Relaxed surfaces of Cu3Au (Pm-3m)

Miller indices refer to the conventional cell with roughly a = 3.7 Å. A slab's termination, or an adsorbate's site, needn't be the most stable one. Unless it was free, the lattice is the bulk crystal's, which may come from another functional.

A (111) slab (4 Au and 12 Cu atoms), relaxed in RPBE:
16
Lattice="5.4051 0 0 2.7026 4.681 0 0 0 20.8399" pbc="T T F"
Au 0 0 7.065
Cu 2.703 0.048 7.175
Cu 1.393 2.317 7.175
Cu 4.013 2.317 7.175
Cu 1.342 0.775 9.322
Cu 4.063 0.775 9.322
Cu 2.703 3.131 9.322
Au 5.405 3.121 9.34
Cu 5.405 1.55 11.518
Au 2.703 1.56 11.5
Cu 4.045 3.906 11.518
Cu 6.766 3.906 11.518
Cu 4.095 2.364 13.665
Cu 6.715 2.364 13.665
Cu 5.405 4.633 13.665
Au 0 0 13.775

A (111) slab with H2O added as an adsorbate (4 Au, 12 Cu, 2 H and 1 O atoms), relaxed in RPBE with the first 8 atoms held:
19
Lattice="5.4051 0 0 2.7026 4.681 0 0 0 20.8399" pbc="T T F"
Au 0 0 5.815
Cu 2.703 0.048 5.925
Cu 1.393 2.317 5.925
Cu 4.013 2.317 5.925
Cu 1.342 0.775 8.072
Cu 4.063 0.775 8.072
Cu 2.703 3.131 8.072
Au 5.405 3.121 8.09
Au 2.701 1.563 10.243
Cu 5.403 1.546 10.256
Cu 4.038 3.91 10.256
Cu 6.77 3.911 10.254
Cu 4.094 2.37 12.404
Cu 6.706 2.37 12.399
Cu 5.401 4.631 12.397
Au 5.4 0.004 12.525
H 4.201 1.037 15.751
O 3.849 1.801 16.237
H 3.083 1.437 16.709

A (111) slab with H2O added as an adsorbate (4 Au, 12 Cu, 2 H and 1 O atoms), relaxed in RPBE with the first 8 atoms held:
19
Lattice="5.4051 0 0 2.7026 4.681 0 0 0 20.8399" pbc="T T F"
Au 0 0 5.815
Cu 2.703 0.048 5.925
Cu 1.393 2.317 5.925
Cu 4.013 2.317 5.925
Cu 1.342 0.775 8.072
Cu 4.063 0.775 8.072
Cu 2.703 3.131 8.072
Au 5.405 3.121 8.09
Au 2.703 1.56 10.244
Cu 5.405 1.543 10.253
Cu 4.04 3.909 10.255
Cu 6.77 3.909 10.255
Cu 4.102 2.369 12.397
Cu 6.709 2.369 12.397
Cu 5.405 4.63 12.406
Au 0 0 12.522
O 2.703 0.49 16.022
H 4.644 4.568 16.024
H 6.167 4.568 16.024

A (111) slab with NH3 added as an adsorbate (4 Au, 12 Cu, 3 H and 1 N atoms), relaxed in RPBE with the first 8 atoms held:
20
Lattice="5.4051 0 0 2.7026 4.681 0 0 0 20.8399" pbc="T T F"
Au 0 0 5.815
Cu 2.703 0.048 5.925
Cu 1.393 2.317 5.925
Cu 4.013 2.317 5.925
Cu 1.342 0.775 8.072
Cu 4.063 0.775 8.072
Cu 2.703 3.131 8.072
Au 5.405 3.121 8.09
Cu 6.767 3.907 10.233
Au 2.704 1.561 10.258
Cu 5.381 1.552 10.263
Cu 4.035 3.885 10.263
Cu 6.65 2.35 12.357
Cu 5.361 4.586 12.358
Au 8.064 4.655 12.488
Cu 4.006 2.313 12.593
N 3.886 2.243 14.796
H 4.224 1.341 15.138
H 2.926 2.381 15.12
H 4.469 2.983 15.19

A (111) slab with NH3 added as an adsorbate (4 Au, 12 Cu, 3 H and 1 N atoms), relaxed in RPBE with the first 8 atoms held:
20
Lattice="5.4051 0 0 2.7026 4.681 0 0 0 20.8399" pbc="T T F"
Au 0 0 5.815
Cu 2.703 0.048 5.925
Cu 1.393 2.317 5.925
Cu 4.013 2.317 5.925
Cu 1.342 0.775 8.072
Cu 4.063 0.775 8.072
Cu 2.703 3.131 8.072
Au 5.405 3.121 8.09
Au 2.703 1.56 10.242
Cu 5.405 1.543 10.255
Cu 4.039 3.91 10.255
Cu 6.771 3.91 10.255
Cu 4.1 2.367 12.397
Cu 6.711 2.367 12.397
Cu 5.405 4.628 12.397
Au 0 0 12.527
N 0 0 16.905
H 0.819 0.473 17.295
H 4.586 0.473 17.295
H 2.703 3.736 17.295
